Relaxed structures from a DFT study of Hf on S's site in free-standing monolayer 1T-HfS2

They can include metastable forms and reference structures, such as a clean host or a free molecule. Learned potentials proposed many of the starting structures, and made any amorphous part.

A slab (Hf37S71, charge +1, net moment 1 μB), relaxed in rev-vdW-DF2:
108
Lattice="21.7761 0 0 -10.888 18.8586 0 0 0 19" pbc="T T F"
S 1.906 0.996 7.623
S 19.9 1.096 7.851
S -0.071 4.22 7.851
S 3.788 4.263 7.936
S 10.906 16.59 7.936
S 5.534 1.083 8.004
S 18.013 4.268 8.024
S -7.244 16.668 8.004
S 16.284 1.089 8.108
S 1.844 7.345 8.07
S -1.875 7.355 8.108
S 7.264 16.732 8.07
S -3.609 16.752 8.13
S 9.097 1.079 8.177
S 12.692 1.079 8.194
S 7.316 4.226 8.171
S 14.489 4.223 8.228
S 5.483 7.345 8.19
S 16.29 7.343 8.228
S -3.662 10.471 8.194
S 0.005 10.475 8.152
S 3.66 10.47 8.185
S -5.459 13.584 8.177
S -1.816 13.606 8.169
S 1.83 13.611 8.176
S 5.465 13.598 8.185
S 9.083 13.581 8.19
S 12.702 13.553 8.171
S 0.012 16.772 8.169
S 3.634 16.76 8.152
S 10.891 4.218 8.26
S 9.088 7.34 8.279
S 12.687 7.343 8.296
S 7.285 10.462 8.251
S 10.891 10.461 8.28
S 14.495 10.461 8.26
Hf 1.839 3.118 8.993
Hf -10.854 18.851 8.992
Hf 19.817 3.227 9.219
Hf -7.208 18.83 9.216
Hf 0.013 6.286 9.439
Hf 7.265 18.847 9.439
Hf 5.458 3.168 9.486
Hf 3.623 6.255 9.545
Hf 9.097 15.738 9.545
Hf 12.688 15.69 9.485
Hf 16.275 3.134 9.626
Hf -3.649 6.34 9.626
Hf -1.804 9.432 9.588
Hf 1.822 9.418 9.588
Hf -3.624 12.569 9.632
Hf 0.008 12.57 9.615
Hf 3.641 12.566 9.639
Hf -5.429 15.704 9.568
Hf -1.806 15.711 9.596
Hf 1.821 15.71 9.615
Hf 5.458 15.715 9.588
Hf 3.632 18.848 9.588
Hf -3.611 18.851 9.568
Hf 0.005 18.856 9.632
Hf 9.055 3.139 9.687
Hf 12.672 3.145 9.686
Hf 7.258 6.292 9.686
Hf 14.507 6.292 9.724
Hf 5.442 9.417 9.669
Hf 9.067 9.433 9.737
Hf 16.315 9.455 9.686
Hf -7.263 12.59 9.687
Hf 7.269 12.581 9.669
Hf 10.882 12.57 9.686
Hf 10.883 6.288 9.751
Hf 12.698 9.433 9.751
S 3.468 2.062 10.817
S 1.739 5.003 10.786
S -9.125 17.968 10.817
S 9.24 17.994 10.785
S 18.299 2.111 10.874
S -1.751 5.099 10.874
S -5.565 17.881 10.9
S 7.185 2.074 11.026
S 5.37 5.163 11.033
S 0.008 8.291 10.985
S 3.594 8.308 11.044
S -7.277 14.743 11.026
S 7.305 14.735 11.044
S 10.917 14.771 11.033
S 5.526 17.849 10.985
S 10.884 2.07 11.121
S 14.557 2.069 11.088
S 16.379 5.212 11.091
S -3.586 8.36 11.088
S -5.424 11.541 11.121
S -1.802 11.507 11.062
S 1.813 11.493 11.059
S 5.438 11.528 11.105
S -3.643 14.694 11.051
S 0.003 14.666 11.059
S 3.656 14.686 11.059
S -1.844 17.81 11.051
S 1.836 17.81 11.062
S 9.037 5.217 11.156
S 12.71 5.217 11.172
S 7.228 8.364 11.154
S 10.882 8.385 11.196
S 14.54 8.386 11.172
S 9.073 11.56 11.154
S 12.704 11.567 11.157
Hf 1.178 1.415 11.377

A slab (Hf37S71), relaxed in rev-vdW-DF2:
108
Lattice="21.7761 0 0 -10.888 18.8586 0 0 0 19" pbc="T T F"
S 1.911 0.992 7.579
S 19.914 1.095 7.908
S -0.065 4.208 7.907
S 5.524 1.071 8.037
S 3.771 4.236 7.972
S 10.919 16.619 7.97
S -7.238 16.683 8.036
S 16.299 1.084 8.148
S 18.041 4.251 8.073
S -1.863 7.344 8.146
S 1.834 7.336 8.09
S 7.266 16.746 8.091
S 9.092 1.068 8.196
S 12.697 1.071 8.218
S 7.303 4.206 8.175
S 14.504 4.213 8.248
S 5.475 7.337 8.181
S 16.306 7.334 8.247
S -3.652 10.471 8.216
S 0.004 10.472 8.174
S 3.651 10.469 8.189
S 7.281 10.464 8.232
S -5.451 13.594 8.194
S -1.815 13.611 8.194
S 1.826 13.614 8.194
S 5.462 13.607 8.189
S 9.086 13.593 8.18
S 12.711 13.575 8.172
S -3.613 16.754 8.158
S 0.008 16.769 8.195
S 3.636 16.763 8.176
S 10.897 4.206 8.26
S 9.09 7.331 8.262
S 12.699 7.336 8.29
S 10.898 10.464 8.261
S 14.508 10.462 8.258
Hf 0.091 0.03 9.054
Hf 1.835 3.05 9.052
Hf 3.599 0.018 9.272
Hf 19.845 3.21 9.288
Hf 5.429 3.141 9.522
Hf 0.031 6.262 9.486
Hf -9.079 15.73 9.519
Hf 7.296 18.844 9.487
Hf 3.614 6.23 9.552
Hf -1.799 9.427 9.615
Hf 1.829 9.409 9.61
Hf 0.006 12.569 9.636
Hf 3.648 12.562 9.644
Hf -5.452 15.74 9.592
Hf -1.816 15.717 9.634
Hf 1.822 15.712 9.637
Hf 5.469 15.714 9.612
Hf 9.116 15.758 9.552
Hf 3.64 18.846 9.617
Hf -3.654 18.854 9.593
Hf 9.042 3.134 9.684
Hf 12.671 3.14 9.696
Hf 16.288 3.128 9.657
Hf -3.638 6.332 9.656
Hf 7.246 6.276 9.669
Hf 10.877 6.287 9.735
Hf 14.51 6.291 9.733
Hf 5.446 9.406 9.659
Hf 9.067 9.434 9.706
Hf 12.697 9.439 9.734
Hf -5.457 9.459 9.694
Hf -7.266 12.605 9.681
Hf -3.632 12.582 9.653
Hf 7.281 12.583 9.659
Hf 10.891 12.589 9.667
Hf -0.009 18.857 9.655
S 1.756 5.007 10.832
S 9.245 17.977 10.833
S 3.495 2.082 10.89
S 18.298 2.105 10.93
S -1.747 5.103 10.928
S -9.128 17.933 10.889
S -5.578 17.888 10.948
S 5.379 5.18 11.043
S 0.016 8.295 11.014
S 3.606 8.309 11.048
S -7.276 14.735 11.05
S 7.311 14.724 11.048
S 10.907 14.753 11.042
S 5.527 17.841 11.016
S 7.192 2.076 11.052
S 10.881 2.077 11.134
S 14.555 2.071 11.112
S 9.038 5.221 11.147
S 16.375 5.214 11.116
S -3.589 8.362 11.111
S 7.237 8.365 11.134
S -5.432 11.54 11.132
S -1.802 11.508 11.082
S 1.821 11.493 11.072
S 5.448 11.523 11.096
S 9.078 11.553 11.134
S 12.701 11.564 11.146
S -3.648 14.695 11.074
S 0.007 14.664 11.082
S 3.66 14.678 11.073
S -1.848 17.813 11.075
S 1.836 17.808 11.084
S 12.705 5.221 11.172
S 10.88 8.387 11.176
S 14.534 8.39 11.171
Hf 1.209 1.396 11.421

A slab (Hf37S71, charge -1, net moment 1 μB), relaxed in rev-vdW-DF2:
108
Lattice="21.7761 0 0 -10.888 18.8586 0 0 0 19" pbc="T T F"
S 1.924 0.982 7.585
S 19.908 1.083 7.898
S -0.059 4.218 7.897
S 3.757 4.231 7.919
S 10.916 16.634 7.92
S 5.519 1.045 8.008
S 18.067 4.236 8.047
S -7.219 16.7 8.007
S 16.301 1.078 8.123
S 7.297 4.196 8.122
S -1.857 7.345 8.121
S 1.833 7.337 8.064
S 5.465 7.337 8.134
S 9.081 13.601 8.134
S 12.717 13.585 8.121
S 7.264 16.746 8.065
S -3.613 16.753 8.14
S 9.088 1.056 8.165
S 12.697 1.06 8.185
S 10.898 4.198 8.204
S 14.513 4.206 8.204
S 9.088 7.33 8.2
S 12.703 7.333 8.231
S 16.316 7.33 8.203
S -3.643 10.476 8.184
S 0.005 10.475 8.152
S 3.646 10.471 8.158
S 7.276 10.467 8.181
S 10.899 10.466 8.199
S 14.515 10.465 8.203
S -5.444 13.604 8.164
S -1.813 13.615 8.176
S 1.823 13.615 8.174
S 5.458 13.609 8.159
S 0.006 16.764 8.177
S 3.634 16.76 8.153
Hf 0.106 0.034 9.068
Hf 1.839 3.038 9.062
Hf 3.581 0.028 9.32
Hf 19.874 3.192 9.295
Hf 5.396 3.115 9.479
Hf 0.037 6.25 9.462
Hf 3.619 6.212 9.518
Hf -9.074 15.773 9.479
Hf 9.134 15.765 9.517
Hf 7.31 18.845 9.463
Hf 7.213 0.005 9.569
Hf 10.873 -0.001 9.63
Hf 9.024 3.13 9.63
Hf 12.668 3.141 9.649
Hf 16.301 3.126 9.621
Hf -3.63 6.321 9.621
Hf 7.237 6.256 9.606
Hf -1.8 9.422 9.594
Hf 1.83 9.402 9.586
Hf 5.452 9.399 9.619
Hf 9.07 9.432 9.647
Hf -5.46 9.461 9.648
Hf -7.273 12.623 9.628
Hf -3.637 12.586 9.63
Hf 0.004 12.569 9.618
Hf 3.651 12.56 9.617
Hf 7.29 12.583 9.619
Hf 10.903 12.608 9.605
Hf -1.829 15.723 9.623
Hf 1.82 15.714 9.619
Hf 5.477 15.716 9.589
Hf -5.472 15.753 9.569
Hf 3.643 18.848 9.595
Hf 10.872 6.287 9.669
Hf 14.512 6.29 9.677
Hf 12.694 9.444 9.668
S 1.764 5.017 10.821
S 9.239 17.965 10.825
S 3.505 2.114 10.88
S 18.289 2.104 10.92
S -1.751 5.111 10.919
S -9.148 17.907 10.881
S 7.193 2.086 11.026
S 5.391 5.185 11.002
S 0.017 8.298 10.992
S 3.615 8.305 11.016
S 1.824 11.492 11.049
S -7.283 14.729 11.026
S 3.662 14.675 11.05
S 7.318 14.718 11.016
S 10.908 14.74 11.003
S 5.525 17.838 10.993
S -5.566 17.882 10.957
S 10.878 2.087 11.091
S 14.552 2.078 11.078
S 9.038 5.223 11.089
S 12.701 5.226 11.118
S 16.368 5.218 11.077
S -3.597 8.36 11.077
S 7.244 8.36 11.078
S 10.882 8.385 11.119
S 14.528 8.39 11.117
S -5.441 11.537 11.09
S -1.806 11.507 11.061
S 5.455 11.518 11.059
S 9.085 11.548 11.078
S 12.699 11.563 11.089
S -3.653 14.692 11.055
S 0.008 14.663 11.067
S -1.847 17.819 11.056
S 1.834 17.812 11.062
Hf 1.23 1.384 11.415

A slab (Hf37S71, charge -2), relaxed in rev-vdW-DF2:
108
Lattice="21.7761 0 0 -10.888 18.8586 0 0 0 19" pbc="T T F"
S 1.938 0.977 7.589
S 19.893 1.068 7.871
S -0.052 4.24 7.871
S 3.738 4.226 7.867
S 10.912 16.653 7.866
S 5.512 1.025 7.983
S 18.096 4.22 8.011
S 1.831 7.342 8.039
S -7.205 16.716 7.983
S 7.26 16.745 8.037
S 9.084 1.046 8.138
S 16.301 1.072 8.093
S 7.29 4.189 8.076
S -1.851 7.348 8.094
S 5.456 7.336 8.092
S 9.087 7.329 8.146
S 0.005 10.477 8.135
S 3.64 10.473 8.133
S 7.27 10.47 8.137
S 10.899 10.468 8.146
S -5.437 13.612 8.138
S 5.452 13.612 8.132
S 9.077 13.608 8.09
S 12.72 13.594 8.075
S -3.611 16.753 8.125
S 3.631 16.758 8.134
S 12.697 1.05 8.157
S 10.899 4.192 8.156
S 14.52 4.201 8.162
S 12.708 7.331 8.18
S 16.325 7.326 8.162
S -3.634 10.48 8.158
S 14.522 10.467 8.156
S -1.81 13.618 8.164
S 1.82 13.617 8.159
S 0.004 16.761 8.164
Hf 0.114 0.049 9.077
Hf 1.83 3.021 9.077
Hf 19.92 3.167 9.288
Hf 3.566 0.037 9.354
Hf 5.362 3.099 9.438
Hf 0.042 6.234 9.435
Hf -9.077 15.809 9.437
Hf 7.325 18.849 9.433
Hf 3.614 6.189 9.48
Hf 9.15 15.778 9.478
Hf 7.196 0.015 9.551
Hf 10.87 0.001 9.61
Hf 9.008 3.127 9.584
Hf 12.67 3.142 9.608
Hf 16.324 3.125 9.578
Hf 7.227 6.244 9.552
Hf -3.617 6.302 9.578
Hf 10.869 6.285 9.613
Hf 14.517 6.286 9.626
Hf -1.8 9.414 9.577
Hf 1.831 9.393 9.57
Hf 5.451 9.392 9.583
Hf 9.072 9.43 9.594
Hf 12.694 9.447 9.613
Hf -5.459 9.458 9.608
Hf -7.277 12.637 9.584
Hf -3.639 12.587 9.611
Hf 0.003 12.567 9.607
Hf 3.652 12.559 9.596
Hf 7.295 12.586 9.582
Hf 10.909 12.622 9.551
Hf -1.839 15.729 9.616
Hf 1.821 15.716 9.606
Hf 5.484 15.72 9.568
Hf -5.489 15.762 9.551
Hf 3.65 18.853 9.576
S 1.766 5.024 10.813
S 9.234 17.959 10.812
S 3.513 2.136 10.87
S 18.29 2.105 10.9
S -1.751 5.109 10.901
S -9.167 17.891 10.87
S 7.193 2.097 11.003
S 14.558 2.088 11.045
S 5.398 5.187 10.965
S 9.037 5.225 11.039
S 16.367 5.218 11.037
S 0.017 8.297 10.973
S 3.622 8.298 10.987
S -3.603 8.351 11.045
S 7.25 8.357 11.029
S -1.811 11.505 11.045
S 1.828 11.491 11.032
S 5.462 11.515 11.027
S 9.091 11.545 11.028
S 12.696 11.563 11.038
S -7.293 14.724 11.003
S -3.658 14.689 11.041
S 3.666 14.673 11.031
S 7.327 14.716 10.985
S 10.909 14.733 10.963
S -1.847 17.825 11.041
S 1.834 17.817 11.045
S 5.526 17.838 10.971
S -5.56 17.878 10.96
S 10.878 2.096 11.055
S 12.7 5.23 11.07
S 10.884 8.384 11.069
S 14.524 8.388 11.07
S -5.45 11.534 11.055
S 0.009 14.663 11.056
Hf 1.245 1.377 11.411
